Relaxed crystal structures

Hg7Ge5F18 (P321), relaxed in r2SCAN+D4:
{"group": "P321", "cell": {"a": 8.756, "c": 7.627}, "sites": [["Hg", "1b", 0, 0, 0.5], ["Hg", "3f", 0.3242, 0, 0.5], ["Hg", "3f", 0.6423, 0, 0.5], ["Ge", "3e", 0.3049, 0, 0], ["Ge", "2d", "1/3", "2/3", 0.7586], ["F", "6g", 0.546, 0.1275, 0.1094], ["F", "6g", 0.2477, 0.1246, 0.135], ["F", "6g", 0.2552, 0.8423, 0.1644]]}

Hg9Sc2Ge4F24 (P-3), relaxed in r2SCAN+D4:
{"group": "P-3", "cell": {"a": 5.135, "c": 26.425}, "sites": [["Hg", "1a", 0, 0, 0], ["Hg", "2d", "1/3", "2/3", 0.001], ["Hg", "6g", 0.6682, 0.0016, 0.4394], ["Sc", "2d", "2/3", "1/3", 0.2208], ["Ge", "2c", 0, 0, 0.134], ["Ge", "2d", "1/3", "2/3", 0.3085], ["F", "6g", 0.6921, 0.9667, 0.1008], ["F", "6g", 0.3035, 0.0484, 0.1799], ["F", "6g", 0.0276, 0.6146, 0.2639], ["F", "6g", 0.6408, 0.7036, 0.3431]]}

Hg9Al2Ge4F24 (P-3), relaxed in r2SCAN+D4:
{"group": "P-3", "cell": {"a": 5.037, "c": 25.912}, "sites": [["Hg", "1a", 0, 0, 0], ["Hg", "2d", "1/3", "2/3", 0.0017], ["Hg", "6g", 0.6677, 0.0012, 0.4388], ["Al", "2d", "2/3", "1/3", 0.2205], ["Ge", "2c", 0, 0, 0.137], ["Ge", "2d", "1/3", "2/3", 0.3043], ["F", "6g", 0.6804, 0.9458, 0.1026], ["F", "6g", 0.3269, 0.0822, 0.1829], ["F", "6g", 0.0054, 0.5833, 0.2593], ["F", "6g", 0.6526, 0.7235, 0.3395]]}

Hg9Al2Ge4F24 (P-3), relaxed in r2SCAN+rVV10:
{"group": "P-3", "cell": {"a": 5.005, "c": 25.791}, "sites": [["Hg", "1a", 0, 0, 0], ["Hg", "2d", "1/3", "2/3", 0.0014], ["Hg", "6g", 0.6677, 0.0012, 0.4392], ["Al", "2d", "2/3", "1/3", 0.2205], ["Ge", "2c", 0, 0, 0.1366], ["Ge", "2d", "1/3", "2/3", 0.3047], ["F", "6g", 0.6801, 0.9514, 0.1022], ["F", "6g", 0.3267, 0.0765, 0.1828], ["F", "6g", 0.0056, 0.589, 0.2595], ["F", "6g", 0.6529, 0.7179, 0.3401]]}

Hg9Al2Ge4F24 (P-1), relaxed in r2SCAN+D4:
{"group": "P-1", "cell": {"a": 4.923, "b": 4.93, "c": 27.643, "alpha": 91.54, "beta": 91.78, "gamma": 119.92}, "sites": [["Hg", "1a", 0, 0, 0], ["Hg", "2i", 0.3327, 0.6651, 0.0002], ["Hg", "2i", 0.8079, 0.1377, 0.3996], ["Hg", "2i", 1.1602, 0.826, 0.4745], ["Hg", "2i", 0.4787, 0.4763, 0.4131], ["Al", "2i", 0.4101, 0.4095, 0.207], ["Ge", "2i", 0.7169, 0.0505, 0.1276], ["Ge", "2i", 0.1033, 0.7685, 0.2864], ["F", "2i", 0.3864, 1.0001, 0.0947], ["F", "2i", 0.7466, 0.7607, 0.0948], ["F", "2i", -0.0146, 0.3592, 0.0948], ["F", "2i", 0.0586, 0.1336, 0.1706], ["F", "2i", 0.6618, 0.3224, 0.1705], ["F", "2i", 0.4727, 0.7369, 0.1705], ["F", "2i", 0.762, 0.6865, 0.243], ["F", "2i", 0.1567, 0.4957, 0.2431], ["F", "2i", 0.3479, 0.0813, 0.2431], ["F", "2i", 0.4331, 0.8135, 0.3187], ["F", "2i", 0.0788, 1.0627, 0.3186], ["F", "2i", 0.8301, 0.4606, 0.3187]]}

Y2Hg9Ge4F24 (P-1), relaxed in r2SCAN+D4:
{"group": "P-1", "cell": {"a": 5.199, "b": 5.204, "c": 26.651, "alpha": 93.28, "beta": 88.45, "gamma": 119.5}, "sites": [["Hg", "1a", 0, 0, 0], ["Hg", "2i", 0.3311, 0.6622, 0.0001], ["Hg", "2i", 0.3356, 0.1518, 0.441], ["Hg", "2i", 0.6654, 0.8168, 0.441], ["Hg", "2i", 0.0005, 0.4813, 0.4417], ["Y", "2i", 0.3323, 0.4046, 0.2207], ["Ge", "2i", 0.6679, 0.0444, 0.132], ["Ge", "2i", -0.0025, 0.7658, 0.3119], ["F", "2i", 0.3758, 1.0292, 0.0987], ["F", "2i", 0.6769, 0.7498, 0.099], ["F", "2i", 0.9523, 0.3262, 0.0991], ["F", "2i", 0.9514, 0.0723, 0.1775], ["F", "2i", 0.6508, 0.3261, 0.1774], ["F", "2i", 0.3995, 0.7752, 0.1772], ["F", "2i", 0.7067, 0.7247, 0.2674], ["F", "2i", 0.0269, 0.4901, 0.2676], ["F", "2i", 0.2592, 1.0416, 0.2676], ["F", "2i", 0.2936, 0.7935, 0.3463], ["F", "2i", 0.9772, 1.0532, 0.346], ["F", "2i", 0.722, 0.4815, 0.3462]]}

Y2Hg9Ge4F24 (P-1), relaxed in r2SCAN+D4:
{"group": "P-1", "cell": {"a": 5.072, "b": 5.081, "c": 28.142, "alpha": 91.52, "beta": 91.63, "gamma": 120.02}, "sites": [["Hg", "1a", 0, 0, 0], ["Hg", "2i", 0.3319, 0.664, 0], ["Hg", "2i", 0.7903, 0.1233, 0.4088], ["Hg", "2i", 0.1524, 0.8194, 0.4739], ["Hg", "2i", 0.4606, 0.4607, 0.4164], ["Y", "2i", 0.396, 0.3967, 0.2117], ["Ge", "2i", 0.7021, 0.0363, 0.1245], ["Ge", "2i", 0.0898, 0.7566, 0.2982], ["F", "2i", 0.395, 0.0225, 0.0925], ["F", "2i", 0.6966, 0.7337, 0.0927], ["F", "2i", 0.986, 0.3238, 0.0926], ["F", "2i", 0.0036, 0.0595, 0.1674], ["F", "2i", 0.7049, 0.3272, 0.1673], ["F", "2i", 0.4367, 0.7611, 0.1674], ["F", "2i", 0.7903, 0.7381, 0.2552], ["F", "2i", 0.0815, 0.4631, 0.2551], ["F", "2i", 0.3571, 0.0293, 0.2551], ["F", "2i", 0.3949, 0.7633, 0.3296], ["F", "2i", 0.1023, 0.0635, 0.3297], ["F", "2i", 0.8015, 0.471, 0.3297]]}

Hg9Sc2Ge4F24 (P-1), relaxed in r2SCAN+D4:
{"group": "P-1", "cell": {"a": 5.136, "b": 5.129, "c": 26.788, "alpha": 97.58, "beta": 86.25, "gamma": 119.96}, "sites": [["Hg", "1a", 0, 0, 0], ["Hg", "2i", 0.3318, 0.6633, -0.0001], ["Hg", "2i", 0.6665, 0.2815, 0.4314], ["Hg", "2i", 0.9999, 0.9569, 0.4455], ["Hg", "2i", 0.3326, 0.6141, 0.431], ["Sc", "2i", 0.324, 0.4798, 0.2189], ["Ge", "2i", 0.6574, 0.0868, 0.1323], ["Ge", "2i", 0.9908, 0.8734, 0.306], ["F", "2i", 0.3501, 0.0302, 0.0989], ["F", "2i", 0.6914, 0.7897, 0.0991], ["F", "2i", 0.9313, 0.3718, 0.0991], ["F", "2i", 0.9612, 0.1672, 0.1778], ["F", "2i", 0.6081, 0.3731, 0.1777], ["F", "2i", 0.4023, 0.8141, 0.1777], ["F", "2i", 0.6858, 0.7918, 0.2614], ["F", "2i", 0.0415, 0.5877, 0.2615], ["F", "2i", 0.2456, 0.1473, 0.2614], ["F", "2i", 0.2971, 0.9313, 0.3403], ["F", "2i", 0.9566, 0.1706, 0.3398], ["F", "2i", 0.7182, 0.5904, 0.3402]]}

Lu2Hg9Ge4F24 (P-1), relaxed in r2SCAN+D4:
{"group": "P-1", "cell": {"a": 5.169, "b": 5.161, "c": 26.792, "alpha": 91.82, "beta": 91.89, "gamma": 119.79}, "sites": [["Hg", "1a", 0, 0, 0], ["Hg", "2i", 0.3314, 0.6628, 0.0001], ["Hg", "2i", 0.4753, 0.4758, 0.4278], ["Hg", "2i", 0.8115, 1.1453, 0.4375], ["Hg", "2i", 0.1492, 0.8158, 0.4491], ["Lu", "2i", 0.4026, 0.4099, 0.2195], ["Ge", "2i", 0.7079, 0.0476, 0.1313], ["Ge", "2i", 1.098, 0.7727, 0.3094], ["F", "2i", 0.4, 0.0235, 0.0981], ["F", "2i", 0.7117, 0.7528, 0.0983], ["F", "2i", 0.9803, 0.3341, 0.0984], ["F", "2i", 1.0125, 0.0854, 0.1766], ["F", "2i", 0.6984, 0.329, 0.1765], ["F", "2i", 0.4561, 0.7727, 0.1764], ["F", "2i", 0.7891, 0.7265, 0.2649], ["F", "2i", 0.1161, 0.4957, 0.2649], ["F", "2i", 0.3457, 0.0524, 0.2651], ["F", "2i", 0.4093, 0.8057, 0.3433], ["F", "2i", 1.0858, 0.062, 0.3431], ["F", "2i", 0.8317, 0.4832, 0.343]]}

Y2Hg9Ge4F24 (P-3), relaxed in r2SCAN+D4:
{"group": "P-3", "cell": {"a": 5.035, "c": 29.278}, "sites": [["Hg", "2c", 0, 0, 0.0544], ["Hg", "2d", "1/3", "2/3", 0.0502], ["Hg", "2d", "2/3", "1/3", 0.4393], ["Hg", "2d", "1/3", "2/3", 0.4401], ["Hg", "1b", 0, 0, 0.5], ["Y", "2d", "1/3", "2/3", 0.246], ["Ge", "2d", "2/3", "1/3", 0.1619], ["Ge", "2c", 0, 0, 0.3299], ["F", "6g", 0.369, 0.3349, 0.1316], ["F", "6g", 0.9541, 0.3378, 0.2033], ["F", "6g", 0.7128, 0.9956, 0.2884], ["F", "6g", 0.2987, -0.0001, 0.36]]}
